Relaxed structures from a DFT study of HNEtMe adsorbed on bare α-Al2O3(0001)

They can include metastable forms and reference structures, such as a clean host or a free molecule. Learned potentials proposed many of the starting structures, and made any amorphous part.

A slab (Al56C3H9NO84), relaxed in r2SCAN+rVV10 with the first 35 atoms held:
153
Lattice="12.5758 0 0 -6.2879 10.891 0 0 0 28" pbc="T T F"
Al 0.001 0 5
Al 8.085 1.556 5
Al 3.594 3.112 5
Al -0.897 4.668 5
Al 7.187 6.224 5
Al 2.696 7.78 5
Al -1.796 9.335 5
O 11.002 0.59 5.137
O 1.299 1.069 5.137
O 3.871 1.453 5.137
O 6.511 2.146 5.137
O 9.383 2.625 5.137
O -0.621 3.009 5.137
O 2.019 3.702 5.137
O 4.892 4.181 5.137
O 7.464 4.565 5.137
O -2.472 5.258 5.137
O 0.401 5.737 5.137
O 2.972 6.121 5.137
O 5.612 6.814 5.137
O -4.091 7.293 5.137
O -1.519 7.677 5.137
O 1.121 8.369 5.137
O 3.994 8.848 5.137
O 6.565 9.233 5.137
O -3.37 9.925 5.137
O -0.498 10.404 5.137
O 2.074 10.789 5.137
Al 5.391 1.038 6.002
Al 0.899 2.594 6.002
Al 8.984 4.149 6.002
Al 4.492 5.705 6.002
Al 0.001 7.261 6.002
Al -4.49 8.817 6.002
Al 3.594 10.373 6.002
Al 2.695 0.517 6.284
Al 10.78 2.074 6.284
Al 6.29 3.631 6.284
Al 1.798 5.187 6.284
Al -2.695 6.744 6.284
Al 5.393 8.298 6.285
Al 0.898 9.854 6.283
O 4.282 0.067 7.277
O 6.795 0.562 7.283
O 9.592 0.935 7.283
O -0.215 1.616 7.284
O 2.302 2.118 7.284
O 5.103 2.492 7.284
O 7.87 3.172 7.283
O 10.387 3.671 7.284
O 0.611 4.046 7.284
O 3.378 4.729 7.284
O 5.895 5.228 7.282
O 8.697 5.595 7.277
O -1.112 6.284 7.282
O 1.402 6.784 7.284
O 4.202 7.158 7.283
O 6.969 7.841 7.278
O -3.087 8.338 7.278
O -0.287 8.715 7.282
O 2.478 9.396 7.284
O 4.989 9.898 7.278
O -4.778 10.271 7.279
Al 8.086 1.557 8.179
Al 3.595 3.112 8.18
Al -0.898 4.667 8.18
Al 7.193 6.227 8.175
Al 2.695 7.78 8.18
Al -1.802 9.34 8.173
Al 6.289 10.884 8.176
Al 5.39 1.038 8.578
Al 0.899 2.588 8.578
Al 8.983 4.15 8.579
Al 4.496 5.707 8.579
Al -0.002 7.263 8.576
Al -4.49 8.817 8.61
Al 3.595 10.373 8.577
O 8.379 0.102 9.485
O 11.166 0.473 9.488
O 1.114 0.979 9.482
O 3.888 1.656 9.489
O 6.681 2.03 9.484
O 9.198 2.535 9.482
O -0.604 3.214 9.484
O 2.189 3.583 9.484
O 4.706 4.092 9.482
O 7.481 4.767 9.486
O -2.304 5.142 9.486
O 0.214 5.649 9.484
O 2.988 6.327 9.482
O 5.782 6.698 9.478
O 8.299 7.178 9.452
O -1.503 7.882 9.477
O 1.289 8.252 9.484
O 3.809 8.762 9.488
O 6.56 9.45 9.454
O -3.178 9.824 9.451
O -0.68 10.32 9.486
Al 2.687 0.493 10.483
Al 10.784 2.07 10.481
Al 6.291 3.638 10.479
Al 1.798 5.186 10.479
Al -2.712 6.762 10.473
Al 5.416 8.302 10.48
Al 0.891 9.853 10.48
Al 8.085 1.559 10.762
Al 3.592 3.105 10.763
Al -0.903 4.674 10.762
Al 7.194 6.248 10.758
Al 2.702 7.78 10.762
Al -1.821 9.332 10.752
Al -6.268 10.87 10.76
O 6.969 0.447 11.624
O 9.605 1.146 11.625
O -0.394 1.51 11.626
O 2.474 1.994 11.628
O 5.115 2.701 11.624
O 7.683 3.081 11.625
O -2.015 3.558 11.625
O 0.62 4.255 11.622
O 3.194 4.633 11.622
O 6.076 5.125 11.623
O 8.705 5.818 11.64
O -1.306 6.199 11.627
O 1.58 6.671 11.623
O 4.222 7.368 11.628
O 6.804 7.769 11.601
O -2.948 8.235 11.586
O -0.291 8.924 11.624
O 2.289 9.301 11.624
O 5.172 9.781 11.635
O -4.756 10.44 11.603
O -2.198 10.854 11.639
Al 5.391 1.038 11.695
Al 0.898 2.592 11.703
Al 8.983 4.153 11.708
Al 4.495 5.705 11.713
Al 0.002 7.264 11.699
Al 3.591 10.374 11.681
Al -4.49 8.808 12.084
H -2.234 7.441 13.734
H 6.035 9.394 14.008
H -2.762 9.914 14.026
N -4.526 8.787 14.052
H -5.372 10.697 14.214
H 7.817 7.835 14.329
C 6.959 9.679 14.511
C -2.308 7.912 14.716
C -3.202 9.133 14.652
H -1.309 8.2 15.046
H -2.697 7.179 15.429
H -3.372 9.55 15.65
H 6.844 9.622 15.596

A slab (Al56C3H9NO84), relaxed in r2SCAN+rVV10 with the first 35 atoms held:
153
Lattice="12.5758 0 0 -6.2879 10.891 0 0 0 28" pbc="T T F"
Al 0.001 0 5
Al 8.085 1.556 5
Al 3.594 3.112 5
Al -0.897 4.668 5
Al 7.187 6.224 5
Al 2.696 7.78 5
Al -1.796 9.335 5
O 11.002 0.59 5.137
O 1.299 1.069 5.137
O 3.871 1.453 5.137
O 6.511 2.146 5.137
O 9.383 2.625 5.137
O -0.621 3.009 5.137
O 2.019 3.702 5.137
O 4.892 4.181 5.137
O 7.464 4.565 5.137
O -2.472 5.258 5.137
O 0.401 5.737 5.137
O 2.972 6.121 5.137
O 5.612 6.814 5.137
O -4.091 7.293 5.137
O -1.519 7.677 5.137
O 1.121 8.369 5.137
O 3.994 8.848 5.137
O 6.565 9.233 5.137
O -3.37 9.925 5.137
O -0.498 10.404 5.137
O 2.074 10.789 5.137
Al 5.391 1.038 6.002
Al 0.899 2.594 6.002
Al 8.984 4.149 6.002
Al 4.492 5.705 6.002
Al 0.001 7.261 6.002
Al -4.49 8.817 6.002
Al 3.594 10.373 6.002
Al 2.695 0.521 6.284
Al 10.782 2.075 6.284
Al 6.288 3.631 6.284
Al 1.797 5.185 6.284
Al -2.694 6.742 6.284
Al 5.391 8.299 6.284
Al 0.899 9.854 6.283
O 4.278 0.06 7.283
O 6.792 0.561 7.284
O 9.592 0.934 7.283
O -0.217 1.617 7.278
O 2.303 2.115 7.277
O 5.103 2.491 7.282
O 7.868 3.173 7.284
O 10.379 3.675 7.277
O 0.611 4.048 7.278
O 3.384 4.734 7.276
O 5.896 5.229 7.282
O 8.694 5.603 7.283
O -1.114 6.285 7.283
O 1.404 6.786 7.283
O 4.205 7.159 7.284
O 6.972 7.84 7.283
O -3.087 8.339 7.285
O -0.287 8.713 7.284
O 2.48 9.397 7.283
O 4.997 9.895 7.283
O -4.777 10.262 7.277
Al 0.007 0.004 8.175
Al 8.085 1.557 8.18
Al 3.588 3.116 8.173
Al -0.898 4.661 8.174
Al 7.187 6.224 8.179
Al 2.696 7.78 8.179
Al -1.796 9.335 8.18
Al 5.388 1.04 8.578
Al 0.899 2.593 8.61
Al 8.984 4.149 8.579
Al 4.492 5.705 8.578
Al 0 7.257 8.578
Al -4.491 8.818 8.579
Al 3.598 10.375 8.578
O 2.211 3.6 9.45
O 8.379 0.103 9.483
O 11.172 0.474 9.479
O 1.114 0.955 9.453
O 3.887 1.659 9.478
O 6.68 2.03 9.483
O 9.199 2.538 9.488
O -0.628 3.227 9.452
O 4.709 4.097 9.486
O 7.479 4.771 9.483
O -2.307 5.142 9.486
O 0.215 5.648 9.478
O 2.988 6.325 9.486
O 5.783 6.698 9.483
O 8.3 7.203 9.483
O -1.503 7.882 9.484
O 1.29 8.252 9.484
O 3.808 8.76 9.483
O 6.585 9.434 9.488
O -3.203 9.81 9.489
O -0.685 10.317 9.485
Al 2.679 0.54 10.478
Al 10.806 2.08 10.48
Al 6.283 3.631 10.48
Al 1.789 5.162 10.472
Al -2.69 6.737 10.481
Al 5.393 8.305 10.48
Al 0.899 9.854 10.479
Al 0.009 0.026 10.757
Al 8.092 1.558 10.763
Al 3.57 3.108 10.754
Al -0.881 4.648 10.755
Al 7.187 6.224 10.762
Al 2.694 7.772 10.762
Al -1.801 9.341 10.764
O 6.968 0.449 11.622
O 9.613 1.145 11.627
O -0.378 1.549 11.597
O 2.445 2.013 11.591
O 5.101 2.701 11.624
O 7.682 3.079 11.624
O -2.009 3.559 11.641
O 0.633 4.221 11.593
O 3.188 4.632 11.638
O 6.07 5.114 11.625
O 8.707 5.81 11.625
O -1.293 6.178 11.625
O 1.575 6.661 11.626
O 4.216 7.367 11.625
O 6.785 7.747 11.625
O -2.913 8.225 11.625
O -0.278 8.923 11.623
O 2.295 9.3 11.622
O 5.178 9.793 11.623
O -4.77 10.485 11.643
O -2.204 10.865 11.63
Al 5.39 1.041 11.704
Al 8.985 4.149 11.702
Al 4.492 5.704 11.702
Al -0.001 7.26 11.704
Al -4.492 8.82 11.698
Al 3.596 10.372 11.704
Al 0.904 2.595 12.078
H 1.54 5.083 13.708
N 0.847 2.465 14.044
H 2.405 1.069 14.174
H 0.175 1.707 14.157
H -0.655 3.901 14.159
H 2.906 2.742 14.388
C 2.131 2.018 14.632
C 0.255 3.664 14.714
C 1.193 4.854 14.717
H 0.656 5.724 15.098
H 2.054 4.693 15.368
H 2.046 1.914 15.717
H -0.024 3.387 15.736
